Relaxed point defects in SiN2 (Pa-3)

Each is one defect in a periodic cell, named by the atoms that it adds and removes. Nearby atoms may have rearranged, and its site needn't be the most stable one. Unless it was free, the lattice is the bulk crystal's, which may come from another functional.

Te in place of one N atom (N71Si36Te, charge +1), loosely relaxed in r2SCAN:
108
Lattice="0 -4.4401 -8.8802 -8.8802 0 4.4401 -4.4401 8.8802 0" pbc="T T T"
N -2.675 -2.651 -7.098
N -4.022 -0.419 -7.101
N -2.655 1.764 -7.091
N -4.062 3.978 -7.08
Si -4.423 -2.222 -6.7
Si -2.256 0.019 -6.668
Si -4.465 2.211 -6.661
Si -6.676 4.416 -6.655
N -6.21 -1.763 -6.358
N -4.865 -4.011 -6.237
N -1.911 -1.769 -6.214
N -4.87 0.426 -6.248
N -6.246 2.638 -6.235
N -4.925 4.83 -6.217
N -7.079 -4.061 -4.901
N -8.489 -1.777 -4.925
N -3.998 -1.787 -4.879
N -7.082 0.446 -4.882
N -2.653 0.425 -4.859
N -8.451 2.641 -4.867
N -4.012 2.643 -4.869
N -7.092 4.865 -4.857
Si -6.569 -2.114 -4.73
Si -11.094 2.202 -4.467
Si -2.252 -2.223 -4.404
Si -8.883 0.004 -4.45
Si -4.429 0.018 -4.446
Si -6.657 2.224 -4.449
Si -2.224 2.189 -4.403
Si -8.877 4.432 -4.445
Si -4.446 4.432 -4.434
N -9.342 -2.637 -4.062
N -6.206 -0.395 -4.057
N -10.657 3.953 -4.05
N -4.851 -2.633 -4.045
N -10.681 -0.427 -4.018
N -1.804 -0.428 -4.013
N -9.297 1.788 -4.015
N -4.863 1.799 -4.018
N -6.238 4.012 -4.012
N -4.883 6.235 -3.993
Te -7.135 -2.698 -2.693
N -8.486 -0.412 -2.634
N -4.001 -0.404 -2.643
N -7.071 1.793 -2.647
N -2.646 1.795 -2.644
N -8.434 3.996 -2.641
N -4.015 4.016 -2.647
N -7.086 6.236 -2.632
Si -2.218 0.004 -2.216
Si -6.618 0.058 -2.188
Si -8.845 2.187 -2.222
Si -4.43 2.23 -2.227
Si -6.654 4.433 -2.219
Si -8.82 6.694 -2.178
Si -4.446 6.658 -2.216
Si -9.166 -2.132 -2.121
Si -10.997 4.149 -2.123
N -9.318 0.441 -1.787
N -4.832 0.466 -1.796
N -10.652 2.526 -1.767
N -6.228 2.646 -1.798
N -1.801 2.646 -1.804
N -9.275 4.82 -1.765
N -4.866 4.864 -1.798
N -6.233 7.089 -1.789
N -6.055 -1.619 -1.615
N -8.499 -1.771 -0.396
N -7.083 0.435 -0.41
N -2.647 0.426 -0.426
N -8.455 2.636 -0.427
N -4.014 2.652 -0.437
N -11.51 4.828 -0.402
N -7.079 4.866 -0.433
N -2.646 4.863 -0.432
N -8.414 7.085 -0.393
N -4.016 7.076 -0.428
Si -8.888 0.008 0.018
Si -4.428 0.009 0.006
Si -6.658 2.223 -0.014
Si -2.231 2.222 -0.031
Si -8.86 4.432 0.013
Si -4.442 4.441 -0.012
Si -6.652 6.661 0.006
Si -4.461 8.861 -0.019
Si -11.065 6.688 0.062
N -9.302 1.79 0.43
N -4.861 1.799 0.411
N -6.231 4.02 0.411
N -9.282 6.235 0.439
N -4.865 6.228 0.423
N -6.237 8.458 0.426
N -6.233 -0.397 0.461
N -10.662 3.991 0.455
N -8.459 -0.426 1.795
N -7.091 1.796 1.756
N -8.448 4.02 1.791
N -11.524 6.227 1.793
N -7.087 6.238 1.792
N -8.457 8.455 1.798
Si -6.66 -0.013 2.215
Si -8.897 2.226 2.205
Si -11.098 4.432 2.22
Si -6.663 4.48 2.181
Si -8.877 6.655 2.224
N -9.306 0.426 2.642
N -9.302 4.866 2.64
N -10.67 7.072 2.636

Te in place of one N atom (N71Si36Te, charge -1), loosely relaxed in r2SCAN:
108
Lattice="0 -4.4401 -8.8802 -8.8802 0 4.4401 -4.4401 8.8802 0" pbc="T T T"
N -2.689 -2.644 -7.093
N -4.018 -0.415 -7.092
N -4.098 3.989 -7.073
Si -4.426 -2.224 -6.695
Si -2.255 0.035 -6.661
Si -6.697 4.413 -6.656
Si -4.459 2.229 -6.648
N -6.196 -1.768 -6.351
N -4.871 -4.013 -6.235
N -1.922 -1.762 -6.213
N -4.864 0.432 -6.24
N -6.251 2.641 -6.227
N -4.997 4.837 -6.246
N -7.082 -4.072 -4.904
N -8.498 -1.775 -4.929
N -3.997 -1.783 -4.875
N -7.068 0.463 -4.871
N -8.451 2.643 -4.86
N -3.998 2.665 -4.862
N -2.653 0.443 -4.845
N -7.109 4.869 -4.846
Si -6.569 -2.093 -4.717
Si -11.093 2.21 -4.462
Si -4.412 4.486 -4.463
Si -2.26 -2.216 -4.394
Si -8.884 0.004 -4.443
Si -4.418 0.034 -4.437
Si -6.654 2.239 -4.44
Si -8.9 4.429 -4.431
N -9.355 -2.641 -4.06
N -6.191 -0.378 -4.056
N -10.651 3.942 -4.066
N -4.851 -2.63 -4.041
N -10.684 -0.424 -4.009
N -1.818 -0.422 -4.001
N -9.295 1.789 -4.007
N -4.854 1.817 -4.015
N -6.241 4.024 -4.005
N -4.918 6.268 -3.988
Te -7.156 -2.725 -2.727
N -4.012 4.016 -2.657
N -8.489 -0.408 -2.639
N -4.005 -0.411 -2.635
N -11.535 1.784 -2.641
N -7.069 1.789 -2.642
N -2.648 1.773 -2.61
N -8.443 3.995 -2.623
N -7.099 6.232 -2.621
Si -6.621 0.036 -2.187
Si -2.223 -0.002 -2.205
Si -8.852 2.195 -2.213
Si -4.426 2.236 -2.226
Si -6.657 4.429 -2.209
Si -4.443 6.649 -2.213
Si -8.844 6.679 -2.164
Si -9.164 -2.142 -2.116
Si -11.022 4.205 -1.932
N -9.324 0.448 -1.793
N -4.837 0.463 -1.795
N -10.654 2.54 -1.753
N -6.225 2.642 -1.792
N -4.861 4.86 -1.796
N -6.241 7.08 -1.779
N -1.816 2.601 -1.737
N -9.268 4.815 -1.725
N -6.07 -1.627 -1.634
N -11.756 5.094 -0.585
N -8.558 -1.72 -0.398
N -7.073 0.418 -0.412
N -2.664 0.408 -0.414
N -8.43 2.597 -0.418
N -4.02 2.647 -0.427
N -7.079 4.853 -0.42
N -2.642 4.862 -0.435
N -8.426 7.066 -0.384
N -4.022 7.074 -0.421
Si -8.887 -0.001 0.021
Si -4.445 -0.012 0.006
Si -6.657 2.208 -0.006
Si -2.238 2.211 -0.018
Si -4.431 4.442 -0.012
Si -11.113 6.622 0.029
Si -6.661 6.646 0.012
Si -4.462 8.858 -0.007
Si -11.052 2.235 0.089
Si -8.901 4.381 0.072
N -9.249 1.715 0.432
N -4.867 1.791 0.417
N -6.219 4.014 0.418
N -9.298 6.217 0.448
N -4.866 6.224 0.431
N -6.253 8.442 0.429
N -6.236 -0.422 0.457
N -10.432 3.765 0.635
N -8.461 -0.44 1.807
N -7.082 1.791 1.767
N -8.372 4.022 1.846
N -11.524 6.21 1.787
N -7.086 6.238 1.8
N -8.467 8.451 1.801
Si -11.059 4.387 2.149
Si -6.665 -0.026 2.215
Si -8.913 2.236 2.199
Si -6.646 4.486 2.196
Si -8.889 6.643 2.224
N -10.676 7.057 2.633
N -9.306 0.414 2.652
N -9.271 4.86 2.661

Te in place of one N atom (N71Si36Te, charge -3), loosely relaxed in r2SCAN:
108
Lattice="0 -4.4401 -8.8802 -8.8802 0 4.4401 -4.4401 8.8802 0" pbc="T T T"
N -2.849 -2.903 -7.336
N -2.885 1.578 -7.31
N -4.054 -0.502 -7.104
N -4.079 3.965 -7.094
Si -4.343 -2.279 -6.742
Si -2.262 0.06 -6.664
Si -4.412 2.155 -6.723
Si -6.723 4.458 -6.717
N -6.203 -1.791 -6.34
N -4.888 0.376 -6.259
N -6.248 2.629 -6.257
N -4.884 -4.057 -6.239
N -4.95 4.823 -6.235
N -1.73 -1.478 -5.985
N -7.085 -4.077 -4.887
N -8.492 -1.785 -4.912
N -3.991 -1.795 -4.896
N -7.086 0.438 -4.882
N -8.462 2.632 -4.858
N -4.008 2.647 -4.894
N -7.095 4.878 -4.884
N -2.651 0.483 -4.824
Si -6.561 -2.129 -4.708
Si -2.216 -2.157 -4.478
Si -4.42 0.02 -4.467
Si -6.659 2.23 -4.47
Si -8.875 4.427 -4.451
Si -4.449 4.43 -4.459
Si -8.901 0.005 -4.427
Si -11.154 2.139 -4.388
N -9.353 -2.647 -4.057
N -4.851 -2.632 -4.057
N -6.207 -0.399 -4.055
N -10.69 -0.462 -4.036
N -9.309 1.791 -3.994
N -4.863 1.804 -4.039
N -10.664 3.933 -4.037
N -6.241 4.022 -4.037
N -4.857 6.244 -3.995
N -1.805 -0.354 -3.948
Te -7.182 -2.728 -2.663
N -4.017 -0.41 -2.663
N -7.075 1.813 -2.661
N -2.645 1.807 -2.655
N -4.029 4.011 -2.665
N -7.076 6.246 -2.675
N -8.469 -0.37 -2.63
N -8.419 4.037 -2.645
Si -4.379 -2.192 -2.199
Si -2.222 0.012 -2.233
Si -6.635 0.061 -2.196
Si -8.878 2.238 -2.172
Si -4.432 2.231 -2.244
Si -6.652 4.444 -2.241
Si -4.453 6.653 -2.225
Si -9.244 -2.101 -2.123
Si -10.986 4.091 -2.126
N -9.269 0.521 -1.787
N -4.846 0.46 -1.817
N -1.808 2.633 -1.789
N -6.225 2.659 -1.818
N -9.231 4.905 -1.78
N -4.874 4.857 -1.811
N -6.238 7.085 -1.819
N -6.067 -1.625 -1.626
N -10.39 2.736 -1.506
N -2.653 0.365 -0.511
N -4.05 2.633 -0.463
N -2.65 4.802 -0.489
N -4.061 7.063 -0.454
N -8.427 -1.765 -0.355
N -7.08 0.428 -0.41
N -8.367 2.648 -0.356
N -11.51 4.845 -0.371
N -7.084 4.86 -0.441
N -8.426 7.08 -0.4
Si -8.896 0.012 0.003
Si -4.423 0.011 0.011
Si -11.055 2.235 -0.002
Si -6.652 2.219 -0.006
Si -2.28 2.166 0.024
Si -8.872 4.422 0.001
Si -4.434 4.435 0.002
Si -6.669 6.649 -0.022
Si -4.473 8.844 -0.019
Si -11.077 6.684 0.077
N -4.927 1.784 0.359
N -6.232 4.019 0.409
N -9.291 6.226 0.435
N -4.947 6.216 0.361
N -6.252 8.422 0.372
N -6.232 -0.406 0.462
N -9.25 1.801 0.469
N -10.667 4.039 0.52
N -8.455 -0.427 1.8
N -7.085 1.774 1.781
N -8.447 4.016 1.804
N -11.532 6.219 1.813
N -7.099 6.22 1.787
N -8.512 8.367 1.8
Si -6.663 -0.032 2.228
Si -8.896 2.218 2.222
Si -11.105 4.417 2.233
Si -6.66 4.459 2.182
Si -8.899 6.635 2.236
N -9.297 0.422 2.653
N -9.297 4.861 2.656
N -10.691 7.053 2.669

Te in place of one N atom (N71Si36Te, charge -2, atomic moments summing to 0.7 μB), loosely relaxed in r2SCAN:
108
Lattice="0 -4.4401 -8.8802 -8.8802 0 4.4401 -4.4401 8.8802 0" pbc="T T T"
N -2.791 -2.828 -7.266
N -2.888 1.588 -7.319
N -4.059 -0.495 -7.104
N -4.076 3.965 -7.093
Si -4.384 -2.257 -6.72
Si -2.281 0.082 -6.685
Si -4.414 2.157 -6.723
Si -6.698 4.428 -6.691
N -6.206 -1.787 -6.34
N -4.892 0.381 -6.258
N -6.247 2.627 -6.251
N -4.876 -4.04 -6.238
N -4.942 4.823 -6.232
N -1.799 -1.566 -6.063
N -7.085 -4.076 -4.89
N -8.49 -1.784 -4.915
N -3.996 -1.795 -4.891
N -7.087 0.439 -4.88
N -8.462 2.634 -4.858
N -4.007 2.643 -4.893
N -7.094 4.872 -4.878
N -2.652 0.469 -4.844
Si -6.568 -2.124 -4.709
Si -2.232 -2.182 -4.452
Si -4.423 0.022 -4.465
Si -6.66 2.226 -4.462
Si -4.445 4.426 -4.453
Si -8.898 0.008 -4.434
Si -11.154 2.145 -4.397
Si -8.878 4.424 -4.444
N -9.349 -2.644 -4.058
N -4.853 -2.632 -4.053
N -6.209 -0.4 -4.053
N -10.691 -0.455 -4.042
N -1.804 -0.38 -3.982
N -9.309 1.789 -3.995
N -4.862 1.802 -4.036
N -10.664 3.931 -4.042
N -6.24 4.018 -4.031
N -4.871 6.242 -3.998
Te -7.16 -2.745 -2.662
N -4.012 -0.409 -2.659
N -7.077 1.805 -2.653
N -2.642 1.801 -2.659
N -4.028 4.01 -2.663
N -7.08 6.246 -2.666
N -8.48 -0.389 -2.63
N -8.418 4.033 -2.642
Si -2.221 0.011 -2.234
Si -6.635 0.057 -2.196
Si -8.882 2.23 -2.17
Si -4.431 2.23 -2.243
Si -6.653 4.439 -2.233
Si -8.818 6.686 -2.194
Si -4.455 6.655 -2.225
Si -9.21 -2.108 -2.128
Si -10.988 4.082 -2.126
N -9.293 0.489 -1.786
N -4.843 0.459 -1.814
N -1.803 2.633 -1.8
N -6.223 2.651 -1.811
N -9.23 4.901 -1.776
N -4.875 4.858 -1.811
N -6.241 7.092 -1.816
N -6.067 -1.627 -1.625
N -10.391 2.728 -1.507
N -2.657 0.39 -0.476
N -4.036 2.635 -0.456
N -2.651 4.807 -0.495
N -4.063 7.067 -0.457
N -8.46 -1.764 -0.376
N -7.079 0.428 -0.41
N -8.366 2.641 -0.359
N -11.512 4.845 -0.371
N -7.084 4.859 -0.439
N -8.425 7.084 -0.398
Si -8.889 0.02 0.012
Si -4.436 -0.001 -0.002
Si -11.055 2.232 -0.006
Si -6.647 2.219 -0.003
Si -2.257 2.193 -0.009
Si -8.871 4.421 0.001
Si -4.437 4.442 -0.002
Si -6.669 6.651 -0.018
Si -4.471 8.844 -0.021
Si -11.077 6.681 0.072
N -4.896 1.78 0.378
N -6.23 4.018 0.41
N -9.289 6.231 0.438
N -4.949 6.221 0.36
N -6.252 8.435 0.391
N -6.234 -0.407 0.46
N -9.249 1.797 0.467
N -10.666 4.039 0.518
N -8.459 -0.427 1.797
N -7.082 1.775 1.779
N -8.446 4.017 1.803
N -11.534 6.226 1.806
N -7.1 6.225 1.788
N -8.49 8.405 1.795
Si -6.663 -0.03 2.228
Si -8.892 2.22 2.216
Si -11.103 4.423 2.226
Si -6.663 4.465 2.181
Si -8.894 6.642 2.234
N -9.303 0.422 2.649
N -9.297 4.864 2.653
N -10.688 7.06 2.661

Te in place of one N atom (N71Si36Te, atomic moments summing to 0.7 μB), loosely relaxed in r2SCAN:
108
Lattice="0 -4.4401 -8.8802 -8.8802 0 4.4401 -4.4401 8.8802 0" pbc="T T T"
N -2.686 -2.648 -7.092
N -4.022 -0.417 -7.092
N -2.656 1.773 -7.08
N -4.085 3.985 -7.077
Si -4.425 -2.223 -6.695
Si -2.258 0.027 -6.659
Si -4.464 2.22 -6.65
Si -6.688 4.414 -6.652
N -6.202 -1.768 -6.353
N -4.869 -4.015 -6.233
N -1.921 -1.766 -6.21
N -4.869 0.429 -6.24
N -6.251 2.638 -6.228
N -4.969 4.834 -6.234
N -7.082 -4.067 -4.898
N -8.494 -1.777 -4.921
N -4.001 -1.786 -4.872
N -7.075 0.453 -4.871
N -8.453 2.641 -4.859
N -4.004 2.656 -4.861
N -2.655 0.435 -4.846
N -7.103 4.866 -4.848
Si -6.566 -2.102 -4.728
Si -11.095 2.205 -4.459
Si -4.427 4.464 -4.452
Si -2.259 -2.22 -4.395
Si -8.885 0.004 -4.442
Si -4.424 0.027 -4.438
Si -6.656 2.231 -4.441
Si -8.89 4.428 -4.434
N -9.347 -2.64 -4.055
N -6.198 -0.387 -4.051
N -4.854 -2.633 -4.039
N -10.684 -0.426 -4.009
N -1.813 -0.426 -4.002
N -9.297 1.788 -4.006
N -4.859 1.809 -4.012
N -10.658 3.947 -4.049
N -6.24 4.019 -4.006
N -4.905 6.255 -3.989
Te -7.151 -2.7 -2.714
N -4.012 4.017 -2.652
N -8.49 -0.41 -2.632
N -4.005 -0.408 -2.635
N -7.072 1.792 -2.641
N -2.647 1.78 -2.619
N -8.443 3.996 -2.627
N -7.093 6.234 -2.622
Si -2.223 0 -2.206
Si -6.62 0.051 -2.182
Si -8.851 2.191 -2.212
Si -4.428 2.232 -2.224
Si -6.657 4.43 -2.21
Si -8.832 6.686 -2.166
Si -4.445 6.651 -2.212
Si -9.175 -2.133 -2.113
Si -11.017 4.177 -2.037
N -9.323 0.445 -1.785
N -4.836 0.464 -1.791
N -10.656 2.536 -1.755
N -6.226 2.644 -1.791
N -1.804 2.616 -1.762
N -4.863 4.86 -1.795
N -6.238 7.083 -1.779
N -9.279 4.816 -1.74
N -6.068 -1.625 -1.626
N -11.671 5.005 -0.541
N -8.535 -1.739 -0.395
N -7.079 0.425 -0.406
N -2.657 0.415 -0.415
N -8.44 2.611 -0.417
N -4.017 2.649 -0.428
N -7.082 4.858 -0.422
N -2.645 4.861 -0.431
N -8.423 7.073 -0.384
N -4.02 7.073 -0.421
Si -8.89 0.003 0.025
Si -4.438 -0.003 0.011
Si -6.657 2.214 -0.008
Si -2.235 2.216 -0.02
Si -8.886 4.4 0.049
Si -4.439 4.44 -0.009
Si -11.094 6.647 0.045
Si -6.659 6.651 0.013
Si -4.463 8.857 -0.009
Si -11.077 2.217 0.07
N -9.271 1.747 0.439
N -4.864 1.794 0.417
N -6.227 4.016 0.418
N -9.293 6.222 0.446
N -4.867 6.225 0.43
N -6.247 8.448 0.431
N -6.236 -0.415 0.461
N -10.506 3.836 0.588
N -8.459 -0.436 1.806
N -7.084 1.79 1.765
N -8.408 4.016 1.827
N -11.524 6.214 1.793
N -7.088 6.235 1.799
N -8.462 8.45 1.803
Si -6.661 -0.024 2.218
Si -8.898 2.221 2.213
Si -11.076 4.405 2.188
Si -6.657 4.481 2.192
Si -8.884 6.646 2.228
N -10.674 7.062 2.638
N -9.306 0.415 2.652
N -9.283 4.861 2.658
